Relaxed point defects in Ba2STe (R-3m)

Each is one defect in a periodic cell, named by the atoms that it adds and removes. Nearby atoms may have rearranged, and its site needn't be the most stable one. Unless it was free, the lattice is the bulk crystal's, which may come from another functional.

One S vacancy (Ba32S15Te16, net moment 1 μB), relaxed in r2SCAN+rVV10:
63
Lattice="9.4478 -5.4547 -7.7727 0 10.9094 -7.7727 18.8956 10.9094 -7.7727" pbc="T T T"
Te 25.997 15.009 -19.48
Ba 14.189 8.192 -17.309
Ba 18.896 8.189 -17.312
Ba 23.603 8.192 -17.309
Ba 16.54 12.269 -17.312
Ba 21.251 12.269 -17.312
Ba 18.896 16.345 -17.309
S 16.538 9.548 -15.53
S 21.254 9.548 -15.53
S 18.896 13.632 -15.53
Ba 16.559 6.817 -13.782
Ba 21.233 6.817 -13.782
Ba 14.183 10.932 -13.782
Ba 18.896 10.909 -13.768
Ba 23.608 10.932 -13.782
Ba 16.52 14.979 -13.782
Ba 21.271 14.979 -13.782
Ba 11.914 6.878 -13.743
Ba 25.877 6.878 -13.743
Ba 18.896 18.971 -13.743
Te 11.794 4.1 -11.707
Te 16.532 4.095 -11.659
Te 21.26 4.095 -11.659
Te 9.448 8.164 -11.707
Te 14.172 8.182 -11.659
Te 11.812 12.27 -11.659
Te 14.176 16.364 -11.659
Te 18.896 8.2 -11.611
Te 16.549 12.264 -11.611
Ba 9.448 -2.607 -9.575
Ba 2.466 9.486 -9.575
Ba 16.43 9.486 -9.575
Ba 7.072 1.385 -9.536
Ba 11.823 1.385 -9.536
Ba 4.735 5.432 -9.536
Ba 14.16 5.432 -9.536
Ba 9.448 5.455 -9.55
Ba 7.111 9.547 -9.536
Ba 11.785 9.547 -9.536
S 7.086 -1.365 -7.773
S 11.809 -1.365 -7.773
S 4.724 2.727 -7.773
S 9.448 2.732 -7.788
S 14.172 2.727 -7.773
S 2.361 6.819 -7.773
S 7.09 6.816 -7.788
S 11.806 6.816 -7.788
S 16.534 6.819 -7.773
S 4.723 10.909 -7.773
S 9.448 10.909 -7.773
S 14.173 10.909 -7.773
Ba 9.448 0.02 -6.009
Ba 7.092 4.095 -6.006
Ba 11.803 4.095 -6.006
Ba 4.741 8.172 -6.009
Ba 9.448 8.175 -6.006
Ba 14.155 8.172 -6.009
Te 4.724 -2.727 -3.886
Te 7.084 1.36 -3.886
Te 0 5.455 -3.886
Te 4.72 5.455 -3.886
Te 9.448 5.455 -3.886
Te 2.347 1.355 -3.838
